Relaxed structures: P63/mmc MoSe2(0001) on Pnma BaBr2(001)

9 cells of MoSe2(0001) on 2 of BaBr2(001), with [11-20] along [1-10]; the film is strained by −0.5% and −4.2% in the plane and +1.5% along its normal. The learned potential PET-MAD placed the film on the substrate, for up to three pairs of terminations. DFT then relaxed up to 6 Å on each side of the interface, with the rest of the substrate held and the rest of the film rigid, and the same atoms of each slab alone.

The interface (16 Ba, 32 Br, 36 Mo and 72 Se atoms), relaxed in r2SCAN+rVV10:
156
Lattice="4.9392 8.2412 0 -4.9392 8.2412 0 0 0 57.6" pbc="T T F"
Br -1.239 8.108 6.585
Br 3.7 8.108 6.585
Ba -3.71 6.218 7.342
Ba 1.229 6.218 7.342
Br 1.228 2.95 7.356
Br 1.228 11.191 7.356
Br -1.238 5.208 9.044
Br -1.238 13.449 9.044
Ba -1.247 10.242 9.323
Ba 3.692 10.242 9.323
Br -3.71 8 10.018
Br 1.23 8 10.018
Br 1.235 3.889 11.567
Br 1.235 12.13 11.567
Ba -1.235 6.171 12.082
Ba -1.235 14.412 12.082
Br -1.235 9.427 12.567
Br 3.704 9.427 12.567
Br -3.704 7.056 13.952
Br 1.235 7.056 13.952
Ba 1.235 2.07 14.437
Ba 1.235 10.311 14.437
Br -1.235 4.352 14.953
Br -1.235 12.593 14.953
Br -1.235 8.473 16.529
Br 3.704 8.473 16.529
Ba -3.704 6.191 17.044
Ba 1.235 6.191 17.044
Br 1.235 2.935 17.529
Br 1.235 11.176 17.529
Br -1.235 5.306 18.914
Br -1.235 13.547 18.914
Ba -1.235 10.292 19.399
Ba 3.704 10.292 19.399
Br -3.704 8.01 19.915
Br 1.235 8.01 19.915
Br 1.238 3.852 21.401
Br 1.238 12.115 21.447
Ba -1.219 6.148 22.078
Ba -1.242 14.393 22.073
Br -1.193 9.327 22.449
Br 3.671 9.328 22.451
Br -3.699 7.047 24.111
Br 1.238 7.066 24.143
Ba -3.698 10.291 24.114
Ba 1.237 10.351 24.216
Br -1.189 4.081 24.626
Br -1.273 12.337 24.615
Se 1.141 2.889 27.684
Se -0.508 5.65 27.679
Se 2.786 5.646 27.677
Se -2.149 8.386 27.672
Se 1.139 8.397 27.698
Se 4.427 8.385 27.668
Se -0.487 11.112 27.713
Se 2.764 11.114 27.71
Se 1.138 13.866 27.665
Mo -3.801 7.477 29.347
Mo -0.508 1.984 29.367
Mo -2.151 4.736 29.362
Mo 1.139 4.743 29.359
Mo -0.508 7.484 29.37
Mo 2.787 7.483 29.367
Mo -2.152 10.225 29.372
Mo 1.14 10.222 29.411
Mo -0.509 12.976 29.363
Se 1.138 2.894 31.044
Se -0.507 5.636 31.049
Se 2.785 5.636 31.048
Se -2.163 8.377 31.045
Se 4.44 8.378 31.043
Se 1.139 13.88 31.04
Se 1.141 8.368 31.07
Se -0.517 11.137 31.066
Se 2.798 11.137 31.064
Se -0.508 2.014 34.282
Se -2.154 4.761 34.282
Se 1.139 4.761 34.282
Se -3.801 7.508 34.282
Se -0.508 7.508 34.282
Se 2.785 7.508 34.282
Se -2.154 10.255 34.282
Se 1.139 10.255 34.282
Se -0.508 13.002 34.282
Mo 1.139 2.915 35.967
Mo -0.508 5.662 35.967
Mo 2.785 5.662 35.967
Mo -2.154 8.409 35.967
Mo 1.139 8.409 35.967
Mo 4.432 8.409 35.967
Mo -0.508 11.156 35.967
Mo 2.785 11.156 35.967
Mo 1.139 13.903 35.967
Se -0.508 2.013 37.653
Se -2.155 4.76 37.653
Se 1.138 4.76 37.653
Se -3.801 7.507 37.653
Se -0.508 7.507 37.653
Se 2.785 7.507 37.653
Se -2.155 10.254 37.653
Se 1.138 10.254 37.653
Se -0.508 13.001 37.653
Se 1.134 2.934 40.943
Se -0.513 5.681 40.943
Se 2.78 5.681 40.943
Se -2.159 8.428 40.943
Se 1.134 8.428 40.943
Se 4.426 8.428 40.943
Se -0.513 11.175 40.943
Se 2.78 11.175 40.943
Se 1.134 13.922 40.943
Mo -0.513 2.032 42.626
Mo -2.159 4.779 42.626
Mo 1.134 4.779 42.626
Mo -3.805 7.526 42.626
Mo -0.513 7.526 42.626
Mo 2.78 7.526 42.626
Mo -2.159 10.273 42.626
Mo 1.134 10.273 42.626
Mo -0.513 13.02 42.626
Se 1.135 2.934 44.309
Se -0.511 5.681 44.309
Se 2.782 5.681 44.309
Se -2.157 8.428 44.309
Se 1.135 8.428 44.309
Se 4.428 8.428 44.309
Se -0.511 11.175 44.309
Se 2.782 11.175 44.309
Se 1.136 13.922 44.309
Se -0.506 1.989 47.608
Se -2.153 4.736 47.608
Se 1.14 4.736 47.608
Se -3.799 7.483 47.608
Se -0.506 7.483 47.608
Se 2.786 7.483 47.608
Se -2.153 10.23 47.608
Se 1.14 10.23 47.608
Se -0.506 12.977 47.608
Mo 1.14 2.889 49.283
Mo -0.506 5.636 49.283
Mo 2.787 5.636 49.283
Mo -2.153 8.383 49.283
Mo 1.14 8.383 49.283
Mo 4.433 8.383 49.283
Mo -0.506 11.13 49.283
Mo 2.787 11.13 49.283
Mo 1.14 13.877 49.283
Se -0.506 1.986 50.965
Se -2.152 4.733 50.965
Se 1.141 4.733 50.965
Se -3.799 7.48 50.965
Se -0.506 7.481 50.965
Se 2.787 7.48 50.965
Se -2.152 10.227 50.965
Se 1.141 10.227 50.965
Se -0.506 12.975 50.965

The strained slab of P63/mmc MoSe2(0001) alone (36 Mo and 72 Se atoms), relaxed in r2SCAN+rVV10:
108
Lattice="4.9392 8.2412 0 -4.9392 8.2412 0 0 0 38.4" pbc="T T F"
Se 1.123 2.896 7.539
Se -0.524 5.643 7.539
Se 2.769 5.643 7.539
Se -2.17 8.39 7.539
Se 1.123 8.39 7.539
Se 4.416 8.39 7.539
Se -0.524 11.137 7.539
Se 2.769 11.137 7.539
Se 1.123 13.884 7.539
Mo -0.523 1.994 9.221
Mo -2.17 4.741 9.221
Mo 1.123 4.741 9.221
Mo -3.816 7.488 9.221
Mo -0.524 7.488 9.221
Mo 2.769 7.488 9.221
Mo -2.17 10.235 9.221
Mo 1.123 10.235 9.221
Mo -0.524 12.982 9.221
Se 1.123 2.895 10.905
Se -0.523 5.642 10.905
Se 2.769 5.642 10.905
Se -2.17 8.389 10.905
Se 1.123 8.389 10.904
Se 4.416 8.389 10.905
Se -0.523 11.136 10.905
Se 2.769 11.136 10.905
Se 1.123 13.883 10.905
Se -0.517 1.954 14.185
Se -2.163 4.702 14.185
Se 1.129 4.702 14.185
Se -3.81 7.449 14.185
Se -0.517 7.449 14.185
Se 2.776 7.449 14.185
Se -2.163 10.196 14.185
Se 1.13 10.196 14.185
Se -0.517 12.943 14.185
Mo 1.13 2.856 15.87
Mo -0.517 5.603 15.87
Mo 2.776 5.603 15.87
Mo -2.163 8.35 15.87
Mo 1.13 8.35 15.87
Mo 4.423 8.35 15.87
Mo -0.517 11.097 15.87
Mo 2.776 11.097 15.87
Mo 1.13 13.845 15.87
Se -0.517 1.954 17.555
Se -2.164 4.701 17.555
Se 1.129 4.701 17.555
Se -3.81 7.448 17.555
Se -0.517 7.448 17.555
Se 2.776 7.448 17.555
Se -2.164 10.195 17.555
Se 1.129 10.195 17.555
Se -0.517 12.942 17.555
Se 1.125 2.875 20.846
Se -0.522 5.622 20.846
Se 2.771 5.622 20.846
Se -2.168 8.369 20.846
Se 1.125 8.369 20.846
Se 4.417 8.369 20.846
Se -0.522 11.116 20.846
Se 2.771 11.116 20.846
Se 1.125 13.863 20.846
Mo -0.522 1.973 22.529
Mo -2.168 4.72 22.529
Mo 1.125 4.72 22.529
Mo -3.815 7.467 22.529
Mo -0.522 7.467 22.529
Mo 2.771 7.467 22.529
Mo -2.168 10.214 22.529
Mo 1.125 10.214 22.529
Mo -0.522 12.961 22.529
Se 1.126 2.875 24.212
Se -0.52 5.622 24.212
Se 2.773 5.622 24.212
Se -2.166 8.369 24.212
Se 1.126 8.369 24.212
Se 4.419 8.369 24.212
Se -0.52 11.116 24.212
Se 2.773 11.116 24.212
Se 1.126 13.863 24.212
Se -0.516 1.93 27.511
Se -2.162 4.677 27.511
Se 1.131 4.677 27.511
Se -3.808 7.424 27.511
Se -0.516 7.424 27.511
Se 2.777 7.424 27.511
Se -2.162 10.171 27.511
Se 1.131 10.171 27.511
Se -0.516 12.918 27.511
Mo 1.131 2.83 29.186
Mo -0.515 5.577 29.186
Mo 2.777 5.577 29.186
Mo -2.162 8.324 29.186
Mo 1.131 8.324 29.186
Mo 4.424 8.324 29.186
Mo -0.515 11.071 29.186
Mo 2.777 11.071 29.186
Mo 1.131 13.818 29.186
Se -0.515 1.927 30.868
Se -2.161 4.674 30.868
Se 1.131 4.674 30.868
Se -3.808 7.421 30.868
Se -0.515 7.421 30.868
Se 2.778 7.421 30.868
Se -2.161 10.168 30.868
Se 1.131 10.168 30.868
Se -0.515 12.916 30.868
